Relaxed point defects in Cu4Sc5Sn12Ni8Zr7 (Pm)

Each is one defect in a periodic cell, named by the atoms that it adds and removes. Nearby atoms may have rearranged, and its site needn't be the most stable one. Unless it was free, the lattice is the bulk crystal's, which may come from another functional.

One Sc vacancy (Cu16Ni32Sc19Sn48Zr28), relaxed in r2SCAN:
143
Lattice="6.1384 -8.6857 0.0003 6.1384 8.6857 0.0003 0.0015 0 26.0731" pbc="T T T"
Cu 6.141 -4.343 0.007
Sn 1.542 -2.174 -0.002
Sn 7.68 -2.169 -0.002
Cu 0.002 0 0.007
Cu 6.134 -0.002 0.01
Sc 4.571 2.171 -0.002
Cu 6.134 4.345 0.01
Sc 7.686 -4.353 2.217
Sn 4.608 -4.343 2.193
Cu 3.065 -2.178 2.203
Cu 9.203 -2.165 2.203
Sc 1.548 0.01 2.217
Sn 4.602 0.025 2.218
Sc 7.644 0.019 2.231
Sn 10.747 0 2.194
Cu 3.096 2.171 2.243
Cu 9.208 2.171 2.206
Sn 4.602 4.318 2.218
Sc 7.644 4.324 2.231
Sc 4.603 -6.514 4.41
Cu 6.14 -4.341 4.399
Sn 7.672 -2.162 4.41
Sc 4.596 -2.148 4.407
Cu 0.001 -0.002 4.399
Cu 6.077 0.072 4.416
Sn 1.585 2.171 4.4
Sn 7.652 2.171 4.411
Cu 6.077 4.27 4.416
Sc 4.596 6.491 4.407
Sn 7.672 6.505 4.41
Cu 3.15 2.171 6.515
Sn 4.635 -4.339 6.63
Sc 7.664 -4.35 6.626
Cu 3.076 -2.179 6.596
Cu 9.214 -2.163 6.596
Sc 1.526 0.007 6.626
Sn 4.625 -0.005 6.641
Sc 7.639 0.024 6.641
Sn 10.774 -0.004 6.63
Cu 9.222 2.171 6.591
Sn 4.625 4.348 6.641
Sc 7.639 4.318 6.641
Sc 4.64 -6.514 8.816
Ni 6.184 -4.354 8.789
Sn 1.544 -2.169 8.793
Sc 4.641 -2.188 8.834
Sn 7.682 -2.174 8.793
Ni 0.046 0.011 8.788
Ni 6.165 -0.002 8.79
Sn 1.538 2.171 8.817
Sc 4.661 2.171 8.823
Sn 7.693 2.171 8.806
Ni 6.165 4.345 8.79
Sc 4.641 6.53 8.834
Sn 4.606 -4.352 10.944
Zr 7.683 -4.333 10.945
Zr 1.545 -0.01 10.945
Sn 4.6 -0.002 10.941
Zr 7.679 0.001 10.946
Sn 10.744 0.009 10.944
Sn 4.6 4.345 10.941
Zr 7.679 4.342 10.946
Ni 3.064 -2.177 10.974
Ni 9.202 -2.166 10.974
Ni 3.061 2.171 10.965
Ni 9.203 2.171 10.978
Zr 4.604 -6.514 13.103
Sn 7.665 -6.514 13.11
Ni 6.139 -4.343 13.115
Zr 4.605 -2.173 13.097
Sn 7.666 -2.17 13.115
Ni 0.001 0 13.115
Ni 6.137 0 13.115
Zr 4.605 2.171 13.097
Sn 7.667 2.171 13.114
Ni 6.137 4.342 13.115
Zr 4.605 6.516 13.097
Sn 7.666 6.512 13.115
Sn 4.599 -4.342 15.263
Zr 7.674 -4.343 15.261
Ni 3.068 -2.172 15.272
Ni 9.206 -2.171 15.272
Zr 1.535 0 15.26
Sn 4.598 0 15.262
Zr 7.673 0.001 15.262
Sn 10.737 0 15.263
Ni 3.067 2.171 15.27
Ni 9.206 2.171 15.274
Sn 4.598 4.343 15.262
Zr 7.673 4.342 15.262
Sn 7.666 -6.514 17.419
Ni 6.136 -4.343 17.428
Zr 4.602 -2.171 17.417
Sn 7.666 -2.172 17.419
Zr 10.74 -2.172 17.417
Ni 6.135 0 17.427
Ni 12.274 0 17.428
Zr 4.601 2.171 17.416
Sn 7.666 2.171 17.42
Zr 10.74 2.171 17.418
Ni 6.135 4.343 17.427
Sn 7.666 6.514 17.419
Sn 4.597 -4.342 19.578
Zr 7.671 -4.343 19.574
Ni 3.064 -2.171 19.582
Ni 9.203 -2.172 19.582
Zr 1.533 0 19.573
Sn 4.597 0 19.577
Zr 7.671 0 19.573
Sn 10.735 0 19.578
Ni 3.064 2.171 19.582
Ni 9.203 2.171 19.582
Sn 4.597 4.342 19.577
Zr 7.671 4.343 19.573
Sn 7.657 -6.514 21.726
Ni 6.135 -4.343 21.743
Zr 4.594 -2.17 21.737
Sn 7.658 -2.171 21.724
Zr 10.732 -2.173 21.737
Ni 6.135 0 21.742
Ni 12.274 0 21.743
Zr 4.593 2.171 21.737
Sn 7.658 2.171 21.724
Zr 10.732 2.171 21.736
Ni 6.135 4.342 21.742
Sn 7.658 6.514 21.724
Sn 4.59 -4.343 23.893
Zr 7.689 -4.34 23.872
Ni 3.05 -2.172 23.877
Ni 9.188 -2.171 23.877
Zr 1.55 -0.003 23.871
Sn 4.59 0.003 23.897
Zr 7.687 0 23.869
Sn 10.728 0 23.893
Ni 3.048 2.171 23.88
Ni 9.189 2.171 23.876
Sn 4.59 4.34 23.897
Zr 7.687 4.343 23.869
Sc 4.574 -2.171 26.047
Sc 10.713 -2.172 26.048
Sc 10.713 2.171 26.046
Sn 1.542 2.171 26.066
Sn 7.683 2.171 26.067

One Zr vacancy (Cu16Ni32Sc20Sn48Zr27), relaxed in r2SCAN:
143
Lattice="6.1384 -8.6857 0.0003 6.1384 8.6857 0.0003 0.0015 0 26.0731" pbc="T T T"
Cu 6.14 -4.35 0.01
Cu 6.134 0 -0.001
Cu 6.14 4.35 0.01
Sn 4.612 -4.346 2.188
Sc 7.672 -4.346 2.199
Cu 3.067 -2.173 2.194
Cu 9.214 -2.169 2.201
Sc 1.529 0 2.17
Sn 4.611 0 2.199
Sc 7.67 0 2.198
Sn 10.745 0 2.201
Cu 3.067 2.173 2.194
Cu 9.214 2.169 2.201
Sn 4.612 4.346 2.188
Sc 7.672 4.346 2.199
Sc 4.606 -6.51 4.412
Cu 6.142 -4.342 4.401
Sn 1.543 -2.169 4.402
Sc 4.603 -2.171 4.41
Sn 7.683 -2.17 4.408
Cu 0.004 0 4.397
Cu 6.144 0 4.404
Sn 1.543 2.169 4.402
Sc 4.603 2.171 4.41
Sn 7.683 2.17 4.408
Cu 6.142 4.342 4.401
Sc 4.606 6.51 4.412
Sn 4.627 -4.342 6.638
Sc 7.651 -4.343 6.649
Cu 3.078 -2.171 6.595
Cu 9.217 -2.171 6.596
Sc 1.513 0 6.649
Sn 4.628 0 6.637
Sn 10.762 0 6.638
Cu 3.078 2.171 6.595
Cu 9.217 2.171 6.596
Sn 4.627 4.342 6.638
Sc 7.651 4.343 6.649
Sc 7.65 0 6.651
Sc 4.637 -6.513 8.827
Ni 6.169 -4.342 8.795
Sn 1.541 -2.172 8.802
Sc 4.637 -2.171 8.828
Sn 7.679 -2.171 8.803
Ni 0.03 0 8.793
Ni 6.167 0 8.797
Sn 1.541 2.172 8.802
Sc 4.637 2.171 8.828
Sn 7.679 2.171 8.803
Ni 6.169 4.342 8.795
Sc 4.637 6.513 8.827
Sn 4.597 -4.343 10.945
Sn 4.597 0 10.945
Sn 10.734 0 10.945
Sn 4.597 4.343 10.945
Zr 7.673 -4.342 10.951
Ni 3.058 -2.171 10.975
Ni 9.198 -2.171 10.976
Zr 1.534 0 10.951
Zr 7.672 0 10.952
Ni 3.058 2.171 10.975
Ni 9.198 2.171 10.976
Zr 7.673 4.342 10.951
Sn 7.663 -6.514 13.118
Ni 6.134 -4.343 13.118
Zr 4.601 -2.171 13.104
Sn 7.663 -2.171 13.119
Zr 10.74 -2.172 13.105
Ni 6.134 0 13.118
Ni 12.272 0 13.118
Zr 4.601 2.171 13.104
Sn 7.663 2.171 13.119
Zr 10.74 2.172 13.105
Ni 6.134 4.343 13.118
Sn 7.663 6.514 13.118
Sn 4.597 -4.342 15.267
Zr 7.672 -4.343 15.269
Ni 3.066 -2.171 15.274
Ni 9.205 -2.172 15.275
Zr 1.533 0 15.269
Sn 4.597 0 15.268
Zr 7.672 0 15.269
Sn 10.733 0 15.269
Ni 3.066 2.171 15.274
Ni 9.205 2.172 15.275
Sn 4.597 4.342 15.267
Zr 7.672 4.343 15.269
Zr 4.605 -6.51 17.424
Sn 7.666 -6.515 17.428
Ni 6.135 -4.344 17.429
Zr 4.603 -2.172 17.424
Sn 7.667 -2.175 17.427
Ni 6.139 0 17.424
Ni 12.272 0 17.43
Zr 4.603 2.172 17.424
Sn 7.667 2.175 17.427
Ni 6.135 4.344 17.429
Zr 4.605 6.51 17.424
Sn 7.666 6.515 17.428
Zr 7.674 -4.354 19.591
Sn 4.598 -4.342 19.583
Ni 3.064 -2.173 19.587
Ni 9.206 -2.169 19.582
Zr 1.545 0 19.587
Sn 4.603 0 19.574
Zr 7.671 0 19.58
Sn 10.73 0 19.569
Ni 3.064 2.173 19.587
Ni 9.206 2.169 19.582
Sn 4.598 4.342 19.583
Zr 7.674 4.354 19.591
Ni 6.139 -4.345 21.743
Zr 4.591 -2.161 21.738
Sn 7.659 -2.172 21.725
Zr 10.739 -2.175 21.744
Ni 6.135 0 21.744
Ni 12.247 0 21.713
Zr 4.591 2.161 21.738
Sn 7.659 2.172 21.725
Zr 10.739 2.175 21.744
Ni 6.139 4.345 21.743
Sn 1.514 -2.114 21.774
Sn 1.514 2.114 21.774
Sn 4.595 -4.353 23.89
Zr 7.681 -4.348 23.863
Ni 3.076 -2.217 23.883
Ni 9.187 -2.168 23.885
Sn 4.501 0 23.89
Zr 7.678 0 23.864
Sn 10.769 0 23.868
Ni 3.076 2.217 23.883
Ni 9.187 2.168 23.885
Zr 7.681 4.348 23.863
Sn 4.595 4.353 23.89
Sc 4.569 -2.163 26.032
Sc 10.728 -2.155 26.03
Sn 1.555 -2.132 26.006
Cu 0.027 0 26.031
Sn 1.555 2.132 26.006
Sc 4.569 2.163 26.032
Sc 10.728 2.155 26.03
Sn 7.686 -2.173 26.064
Sn 7.686 2.173 26.064

One Ni vacancy (Cu16Ni31Sc20Sn48Zr28), relaxed in r2SCAN:
143
Lattice="6.1384 -8.6857 0.0003 6.1384 8.6857 0.0003 0.0015 0 26.0731" pbc="T T T"
Cu 6.143 -4.342 0.008
Sn 1.547 -2.171 0
Cu 0.004 0 0.006
Cu 6.142 0 0.006
Sn 1.547 2.171 0
Cu 6.143 4.342 0.008
Sn 4.614 -4.34 2.197
Sc 7.676 -4.347 2.219
Cu 3.074 -2.169 2.212
Cu 9.212 -2.172 2.204
Sc 1.536 0 2.216
Sn 4.614 0 2.199
Sc 7.673 0 2.212
Sn 10.752 0 2.197
Cu 3.074 2.169 2.212
Cu 9.212 2.172 2.204
Sn 4.614 4.34 2.197
Sc 7.676 4.347 2.219
Sc 4.602 -6.506 4.415
Cu 6.142 -4.344 4.409
Sn 1.543 -2.158 4.427
Sc 4.6 -2.175 4.432
Sn 7.679 -2.169 4.407
Cu 0.008 0 4.411
Cu 6.134 0 4.407
Sn 1.543 2.158 4.427
Sc 4.6 2.175 4.432
Sn 7.679 2.169 4.407
Cu 6.142 4.344 4.409
Sc 4.602 6.506 4.415
Sn 4.624 -4.352 6.649
Cu 3.07 -2.163 6.605
Cu 9.216 -2.173 6.603
Sn 4.602 0 6.638
Sn 10.718 0 6.571
Cu 3.07 2.163 6.605
Cu 9.216 2.173 6.603
Sn 4.624 4.352 6.649
Sc 7.652 -4.337 6.65
Sc 7.632 0 6.656
Sc 7.652 4.337 6.65
Sc 1.43 0 6.778
Sc 4.697 -6.585 8.816
Ni 6.169 -4.353 8.798
Sn 1.578 -2.207 8.809
Sc 4.662 -2.173 8.823
Sn 7.698 -2.173 8.798
Ni 6.17 0 8.798
Sn 1.578 2.207 8.809
Sc 4.662 2.173 8.823
Sn 7.698 2.173 8.798
Ni 6.169 4.353 8.798
Sc 4.697 6.585 8.816
Sn 4.6 -4.356 10.923
Zr 1.501 0 10.88
Sn 4.583 0 10.937
Zr 7.66 0 10.937
Sn 4.6 4.356 10.923
Zr 7.676 -4.331 10.952
Ni 3.062 -2.167 10.978
Ni 9.207 -2.168 10.966
Sn 10.717 0 10.988
Ni 3.062 2.167 10.978
Ni 9.207 2.168 10.966
Zr 7.676 4.331 10.952
Zr 4.605 -6.502 13.105
Sn 7.664 -6.525 13.098
Ni 6.135 -4.343 13.112
Zr 4.601 -2.176 13.089
Sn 7.665 -2.166 13.111
Ni 0.006 0 13.111
Ni 6.131 0 13.112
Zr 4.601 2.176 13.089
Sn 7.665 2.166 13.111
Ni 6.135 4.343 13.112
Zr 4.605 6.502 13.105
Sn 7.664 6.525 13.098
Sn 4.596 -4.339 15.263
Zr 7.672 -4.346 15.254
Ni 3.063 -2.17 15.266
Ni 9.204 -2.172 15.27
Zr 1.533 0 15.257
Sn 4.596 0 15.257
Zr 7.67 0 15.261
Sn 10.735 0 15.259
Ni 3.063 2.17 15.266
Ni 9.204 2.172 15.27
Sn 4.596 4.339 15.263
Zr 7.672 4.346 15.254
Sn 7.665 -6.514 17.416
Ni 6.134 -4.343 17.424
Zr 4.599 -2.169 17.414
Sn 7.664 -2.173 17.417
Zr 10.739 -2.172 17.414
Ni 6.133 0 17.425
Ni 12.272 0 17.425
Zr 4.599 2.169 17.414
Sn 7.664 2.173 17.417
Zr 10.739 2.172 17.414
Ni 6.134 4.343 17.424
Sn 7.665 6.514 17.416
Sn 4.596 -4.342 19.575
Zr 7.67 -4.343 19.571
Ni 3.063 -2.171 19.579
Ni 9.202 -2.172 19.579
Zr 1.532 0 19.57
Sn 4.596 0 19.576
Zr 7.67 0 19.57
Sn 10.734 0 19.576
Ni 3.063 2.171 19.579
Ni 9.202 2.172 19.579
Sn 4.596 4.342 19.575
Zr 7.67 4.343 19.571
Sn 7.658 -6.514 21.724
Ni 6.135 -4.343 21.741
Zr 4.593 -2.172 21.734
Sn 7.658 -2.171 21.723
Zr 10.731 -2.172 21.734
Ni 6.135 0 21.741
Ni 12.273 0 21.741
Zr 4.593 2.172 21.734
Sn 7.658 2.171 21.723
Zr 10.731 2.172 21.734
Ni 6.135 4.343 21.741
Sn 7.658 6.514 21.724
Sn 4.591 -4.342 23.895
Zr 7.687 -4.343 23.868
Ni 3.05 -2.171 23.877
Ni 9.189 -2.172 23.877
Zr 1.549 0 23.868
Sn 4.591 0 23.894
Zr 7.687 0 23.868
Sn 10.729 0 23.894
Ni 3.05 2.171 23.877
Ni 9.189 2.172 23.877
Sn 4.591 4.342 23.895
Zr 7.687 4.343 23.868
Sc 4.577 -2.171 26.046
Sc 10.717 -2.172 26.044
Sc 4.577 2.171 26.046
Sc 10.717 2.172 26.044
Sn 7.687 -2.172 26.071
Sn 7.687 2.172 26.071

One Cu vacancy (Cu15Ni32Sc20Sn48Zr28), relaxed in r2SCAN:
143
Lattice="6.1384 -8.6857 0.0003 6.1384 8.6857 0.0003 0.0015 0 26.0731" pbc="T T T"
Cu 6.142 -4.347 0.011
Sn 1.546 -2.156 0.016
Sn 7.683 -2.172 -0.001
Cu 0.01 0 0.013
Cu 6.135 0 0.009
Sn 1.546 2.156 0.016
Sn 7.683 2.172 -0.001
Cu 6.142 4.347 0.011
Sn 4.617 -4.358 2.211
Sc 7.681 -4.34 2.211
Cu 3.073 -2.167 2.208
Cu 9.22 -2.171 2.212
Sn 4.592 0 2.198
Sc 7.667 0 2.209
Sn 10.728 0 2.157
Cu 3.073 2.167 2.208
Cu 9.22 2.171 2.212
Sc 7.681 4.34 2.211
Sn 4.617 4.358 2.211
Sc 1.437 0 2.368
Sc 4.717 -6.669 4.414
Cu 6.142 -4.353 4.403
Sn 1.569 -2.198 4.41
Sc 4.621 -2.175 4.417
Sn 7.711 -2.173 4.405
Cu 6.147 0 4.4
Sn 1.569 2.198 4.41
Sc 4.621 2.175 4.417
Sn 7.711 2.173 4.405
Cu 6.142 4.353 4.403
Sc 4.717 6.669 4.414
Sc 1.442 0 6.528
Sn 4.633 -4.36 6.617
Cu 3.081 -2.169 6.593
Cu 9.228 -2.17 6.584
Sn 4.612 0 6.634
Sc 7.638 0 6.645
Cu 3.081 2.169 6.593
Cu 9.228 2.17 6.584
Sn 4.633 4.36 6.617
Sc 7.658 -4.338 6.651
Sn 10.729 0 6.69
Sc 7.658 4.338 6.651
Sc 4.641 -6.502 8.829
Ni 6.172 -4.346 8.787
Sn 1.545 -2.155 8.781
Sc 4.639 -2.176 8.816
Sn 7.68 -2.167 8.801
Ni 0.032 0 8.787
Ni 6.166 0 8.791
Sn 1.545 2.155 8.781
Sc 4.639 2.176 8.816
Sn 7.68 2.167 8.801
Ni 6.172 4.346 8.787
Sc 4.641 6.502 8.829
Sn 4.597 -4.339 10.941
Zr 7.674 -4.349 10.938
Zr 1.533 0 10.941
Sn 4.596 0 10.936
Zr 7.669 0 10.945
Sn 10.731 0 10.94
Sn 4.597 4.339 10.941
Zr 7.674 4.349 10.938
Ni 3.057 -2.169 10.966
Ni 9.196 -2.173 10.971
Ni 3.057 2.169 10.966
Ni 9.196 2.173 10.971
Sn 7.662 -6.515 13.11
Ni 6.133 -4.343 13.113
Zr 4.599 -2.17 13.095
Sn 7.661 -2.173 13.11
Zr 10.739 -2.172 13.096
Ni 6.132 0 13.115
Ni 12.27 0 13.113
Zr 4.599 2.17 13.095
Sn 7.661 2.173 13.11
Zr 10.739 2.172 13.096
Ni 6.133 4.343 13.113
Sn 7.662 6.515 13.11
Sn 4.594 -4.342 15.261
Zr 7.669 -4.343 15.259
Ni 3.063 -2.171 15.271
Ni 9.202 -2.172 15.271
Zr 1.53 0 15.259
Sn 4.594 0 15.262
Zr 7.669 0 15.259
Sn 10.732 0 15.261
Ni 3.063 2.171 15.271
Ni 9.202 2.172 15.271
Sn 4.594 4.342 15.261
Zr 7.669 4.343 15.259
Sn 7.663 -6.514 17.419
Ni 6.132 -4.343 17.427
Zr 4.598 -2.171 17.416
Sn 7.663 -2.171 17.419
Zr 10.737 -2.172 17.416
Ni 6.132 0 17.428
Ni 12.27 0 17.427
Zr 4.598 2.171 17.416
Sn 7.663 2.171 17.419
Zr 10.737 2.172 17.416
Ni 6.132 4.343 17.427
Sn 7.663 6.514 17.419
Sn 4.595 -4.343 19.578
Zr 7.668 -4.343 19.573
Ni 3.061 -2.171 19.583
Ni 9.2 -2.172 19.583
Zr 1.53 0 19.573
Sn 4.595 0 19.578
Zr 7.669 0 19.574
Sn 10.733 0 19.578
Ni 3.061 2.171 19.583
Ni 9.2 2.172 19.583
Sn 4.595 4.343 19.578
Zr 7.668 4.343 19.573
Sn 7.657 -6.515 21.727
Ni 6.134 -4.343 21.745
Zr 4.591 -2.171 21.738
Sn 7.656 -2.173 21.727
Zr 10.73 -2.172 21.737
Ni 6.133 0 21.745
Ni 12.272 0 21.744
Zr 4.591 2.171 21.738
Sn 7.656 2.173 21.727
Zr 10.73 2.172 21.737
Ni 6.134 4.343 21.745
Sn 7.657 6.515 21.727
Sn 4.589 -4.342 23.896
Zr 7.687 -4.347 23.875
Ni 3.048 -2.171 23.884
Ni 9.186 -2.171 23.88
Zr 1.545 0 23.873
Sn 4.588 0 23.898
Zr 7.684 0 23.871
Sn 10.727 0 23.895
Ni 3.048 2.171 23.884
Ni 9.186 2.171 23.88
Sn 4.589 4.342 23.896
Zr 7.687 4.347 23.875
Sc 10.716 -2.173 26.042
Sc 10.716 2.173 26.042
Sc 4.575 -2.177 26.053
Sc 4.575 2.177 26.053

One Sn vacancy (Cu16Ni32Sc20Sn47Zr28), relaxed in r2SCAN:
143
Lattice="6.1384 -8.6857 0.0003 6.1384 8.6857 0.0003 0.0015 0 26.0731" pbc="T T T"
Cu 6.145 -8.672 0.018
Sn 7.682 -6.492 0.022
Cu 6.157 -4.336 0.024
Sn 1.55 -2.159 0.013
Sn 7.688 -2.18 0.027
Cu 6.141 0.005 0.018
Sn 7.685 2.178 0.008
Cu 6.139 4.351 0.015
Sn 4.61 -4.353 2.169
Cu 3.094 -2.167 2.223
Cu 9.216 -2.172 2.217
Sc 1.547 0.034 2.233
Sn 4.612 -0.006 2.225
Sc 7.68 0.009 2.219
Sn 10.764 0.034 2.216
Cu 9.224 2.177 2.222
Sn 4.599 4.357 2.205
Sc 7.677 4.352 2.215
Cu 3.047 2.194 2.252
Sc 7.609 -4.382 2.382
Cu 6.172 -8.61 4.419
Sc 4.743 -6.377 4.428
Sc 4.733 -2.342 4.418
Sn 7.72 -2.159 4.413
Sn 1.584 -2.142 4.408
Cu 6.141 -0.012 4.402
Cu 1.705 1.964 4.378
Sc 4.598 2.188 4.407
Sn 7.709 2.176 4.408
Cu 6.148 4.361 4.4
Sc 4.634 6.543 4.417
Sc 7.583 -4.358 6.55
Cu 3.036 2.184 6.549
Cu 3.092 -2.175 6.58
Cu 9.217 -2.167 6.59
Sn 4.611 -0.007 6.591
Sc 7.647 0.01 6.644
Sn 10.766 0.03 6.628
Cu 9.222 2.176 6.58
Sn 4.601 4.355 6.614
Sc 7.642 4.351 6.643
Sn 4.601 -4.351 6.679
Sc 1.506 0.005 6.659
Sc 4.628 -6.516 8.83
Sn 7.657 -6.496 8.78
Ni 6.172 -4.332 8.785
Sc 4.632 -2.159 8.818
Sn 7.676 -2.176 8.777
Ni 0.02 0.007 8.793
Ni 6.156 0.008 8.781
Sc 4.624 2.173 8.804
Sn 7.67 2.179 8.792
Ni 6.152 4.343 8.783
Sc 4.633 6.526 8.818
Sn 7.671 6.515 8.793
Sn 4.585 -4.335 10.935
Zr 7.662 -4.332 10.937
Zr 1.522 0.007 10.933
Sn 4.585 0.008 10.933
Zr 7.659 0.003 10.932
Sn 10.723 0.003 10.94
Sn 4.586 4.347 10.93
Zr 7.658 4.348 10.938
Ni 3.046 -2.166 10.966
Ni 9.184 -2.166 10.964
Ni 3.049 2.178 10.957
Ni 9.182 2.178 10.968
Sn 7.65 -6.508 13.105
Ni 6.123 -4.336 13.111
Zr 4.589 -2.165 13.093
Sn 7.652 -2.164 13.108
Zr 10.727 -2.166 13.093
Ni 6.121 0.007 13.109
Ni 12.262 0.006 13.113
Zr 4.587 2.179 13.09
Sn 7.651 2.176 13.108
Zr 10.727 2.178 13.093
Ni 6.121 4.348 13.111
Sn 7.652 6.521 13.108
Sn 4.586 -4.336 15.261
Zr 7.661 -4.336 15.258
Ni 3.055 -2.165 15.27
Ni 9.193 -2.165 15.271
Zr 1.522 0.006 15.258
Sn 4.587 0.007 15.26
Zr 7.66 0.006 15.258
Sn 10.725 0.006 15.261
Ni 3.055 2.178 15.269
Ni 9.193 2.178 15.271
Sn 4.586 4.349 15.261
Zr 7.66 4.349 15.258
Sn 7.657 -6.507 17.42
Ni 6.126 -4.336 17.428
Zr 4.592 -2.164 17.417
Sn 7.657 -2.165 17.42
Zr 10.73 -2.165 17.417
Ni 6.125 0.007 17.428
Ni 12.264 0.007 17.429
Zr 4.592 2.178 17.417
Sn 7.657 2.178 17.421
Zr 10.73 2.178 17.417
Ni 6.125 4.349 17.429
Sn 7.657 6.521 17.42
Sn 4.59 -4.336 19.581
Zr 7.664 -4.336 19.576
Ni 3.057 -2.164 19.586
Ni 9.195 -2.164 19.586
Zr 1.525 0.007 19.576
Sn 4.59 0.007 19.581
Zr 7.664 0.007 19.576
Sn 10.729 0.007 19.582
Ni 3.057 2.179 19.586
Ni 9.195 2.178 19.586
Zr 7.664 4.35 19.577
Sn 4.591 4.35 19.581
Sn 7.654 -6.507 21.733
Ni 6.131 -4.335 21.748
Zr 4.589 -2.164 21.741
Sn 7.655 -2.164 21.732
Zr 10.726 -2.164 21.743
Zr 4.588 2.179 21.742
Sn 7.654 2.178 21.732
Zr 10.727 2.179 21.742
Ni 6.13 4.35 21.749
Sn 7.654 6.523 21.732
Ni 6.131 0.007 21.75
Ni 12.27 0.008 21.75
Sn 4.591 -4.334 23.903
Zr 7.684 -4.334 23.88
Ni 3.047 -2.164 23.887
Ni 9.185 -2.164 23.891
Zr 1.547 0.011 23.882
Sn 4.589 0.008 23.903
Zr 7.685 0.003 23.882
Sn 10.728 0.007 23.903
Ni 3.049 2.18 23.891
Ni 9.185 2.179 23.885
Sn 4.589 4.35 23.905
Zr 7.685 4.352 23.877
Sc 10.718 2.179 26.046
Sc 4.58 -2.165 26.051
Sc 10.718 -2.157 26.056
Sc 4.574 2.175 26.064
